Relaxed point defects in Cu2HgSnSe4 (I-42m)

Each is one defect in a periodic cell, named by the atoms that it adds and removes. Nearby atoms may have rearranged, and its site needn't be the most stable one. Unless it was free, the lattice is the bulk crystal's, which may come from another functional.

One interstitial Li atom (Cu12Hg6LiSe24Sn6, charge -1), relaxed in r2SCAN:
49
Lattice="2.9321 -8.7962 -5.7412 2.9321 8.7962 -5.7412 8.7962 -2.9321 5.7412" pbc="T T T"
Cu 5.872 2.847 -8.651
Cu 5.869 -2.976 -8.622
Cu 8.731 -0.052 -8.636
Se 4.446 -1.406 -7.445
Se 10.283 -1.433 -7.411
Se 7.281 1.379 -7.353
Se 4.47 4.392 -7.431
Se 7.333 -4.427 -7.341
Sn 5.897 -5.848 -5.752
Hg 3.012 -2.945 -5.831
Hg 8.86 -2.909 -5.703
Sn 5.857 -0.047 -5.729
Sn 11.721 -0.043 -5.748
Hg 8.748 2.914 -5.695
Sn 5.825 5.851 -5.749
Hg 3.125 3.028 -5.611
Se 4.378 7.266 -4.157
Se 7.231 -7.333 -4.102
Se 4.432 -4.481 -4.133
Se 13.138 -1.487 -4.129
Se 7.272 -1.438 -4.083
Se 4.488 1.379 -4.066
Se 10.292 1.37 -4.116
Se 7.241 4.46 -4.103
Se 10.039 -4.328 -3.866
Cu 5.853 -2.973 -2.883
Cu 11.658 -2.901 -2.862
Cu 2.932 -0.04 -2.875
Cu 8.765 0.002 -2.851
Cu 8.705 -5.965 -2.791
Cu 5.885 2.927 -2.834
Se 10.379 4.482 -1.993
Se 10.227 -7.423 -1.636
Se 7.299 -4.405 -1.59
Se 4.349 -1.556 -1.63
Se 1.563 1.484 -1.604
Se 10.21 -1.443 -1.485
Se 7.498 1.625 -1.538
Hg 5.769 0.152 -0.153
Sn 8.802 -3.037 0.004
Li 8.824 0.141 0.012
Sn 8.95 3.376 0.122
Se 7.372 -1.448 1.481
Se 10.305 -4.423 1.565
Se 10.227 1.413 1.674
Cu 8.852 -5.951 2.777
Cu 5.832 -2.866 2.782
Cu 8.797 -0.077 2.914
Hg 8.718 -2.982 5.61

One interstitial Li atom (Cu24Hg12LiSe48Sn12, charge +1), relaxed in r2SCAN:
97
Lattice="-8.7962 -8.7962 -5.7412 8.7962 -8.7962 -5.7412 5.8641 -5.8641 11.4823" pbc="T T T"
Se -1.519 -16.064 -9.856
Cu -0.006 -14.643 -8.622
Se 1.4 -16.193 -7.403
Se -1.413 -13.133 -7.367
Se 4.463 -13.126 -7.313
Hg 2.744 -14.641 -5.751
Hg -2.912 -14.648 -5.738
Sn -5.838 -11.715 -5.739
Sn -0.011 -11.699 -5.74
Sn 5.865 -11.56 -5.743
Se 4.457 -16.179 -4.181
Se 7.264 -13.136 -4.175
Se 1.426 -19.007 -4.114
Se 1.399 -13.116 -4.079
Se -1.433 -10.297 -4.1
Se 4.411 -10.249 -4.087
Se -4.446 -7.282 -4.094
Se 1.408 -7.263 -4.092
Cu 2.939 -17.59 -2.874
Cu -0.005 -14.669 -2.866
Cu 5.861 -14.661 -2.874
Cu -2.93 -11.75 -2.887
Cu 2.931 -11.706 -2.855
Cu 8.791 -11.737 -2.865
Cu -5.875 -8.812 -2.889
Cu -0.002 -8.786 -2.868
Cu 5.865 -8.767 -2.855
Cu -2.932 -5.861 -2.874
Cu 2.943 -5.852 -2.879
Se -4.38 -10.261 -1.661
Se 1.533 -4.316 -1.656
Se 4.366 -19.098 -1.634
Se 1.524 -16.076 -1.638
Se 7.375 -16.08 -1.639
Se -1.508 -13.241 -1.63
Se 4.353 -13.236 -1.64
Se 1.506 -10.199 -1.618
Se 7.367 -10.217 -1.64
Se -1.526 -7.383 -1.561
Se 4.354 -7.351 -1.618
Hg 5.888 -23.406 0.017
Sn 2.929 -20.506 -0.009
Hg 0.012 -17.585 -0.01
Hg 5.866 -17.584 0.002
Sn -2.927 -14.659 0.002
Sn 2.948 -14.668 -0.006
Sn 8.785 -14.664 0.003
Hg 0.034 -11.769 -0.005
Hg 11.689 -11.754 0.004
Hg 5.866 -11.737 -0.003
Sn -2.93 -8.953 0.002
Sn 2.961 -8.803 0.001
Sn 8.784 -8.809 0
Li -2.931 -5.86 -0.012
Hg 0.193 -5.857 0.01
Se 1.518 -19.092 1.628
Se 7.379 -19.098 1.63
Se -1.496 -16.072 1.627
Se 4.366 -16.078 1.631
Se 10.218 -16.076 1.631
Se 1.537 -13.25 1.632
Se -4.348 -13.225 1.619
Se 7.378 -13.234 1.63
Se 4.365 -10.226 1.635
Se 7.376 -7.381 1.629
Se 4.348 -4.369 1.629
Se 1.496 -1.527 1.621
Se -1.477 -10.265 1.662
Se 1.532 -7.409 1.665
Cu 2.94 -17.582 2.867
Cu 8.794 -17.585 2.869
Cu 0.019 -14.658 2.867
Cu 5.875 -14.657 2.87
Cu 11.724 -14.634 2.851
Cu -2.927 -11.747 2.893
Cu 2.947 -11.733 2.874
Cu 8.796 -11.719 2.869
Cu 0.005 -8.814 2.898
Cu 5.869 -8.8 2.874
Cu 2.942 -5.869 2.889
Se 1.438 -16.161 4.113
Se 7.296 -16.164 4.119
Se -1.391 -13.149 4.117
Se 4.457 -13.149 4.115
Se 10.309 -13.137 4.108
Se 1.442 -10.313 4.12
Se 7.29 -10.303 4.117
Se 4.455 -7.289 4.119
Se 1.407 -4.46 4.105
Hg 2.936 -14.637 5.742
Hg 8.759 -14.6 5.733
Sn 5.863 -11.717 5.743
Hg 2.936 -8.783 5.75
Sn 0.012 -11.717 5.751
Se 4.441 -10.304 7.381
Cu 5.869 -8.777 8.592
Se 4.384 -7.319 9.821
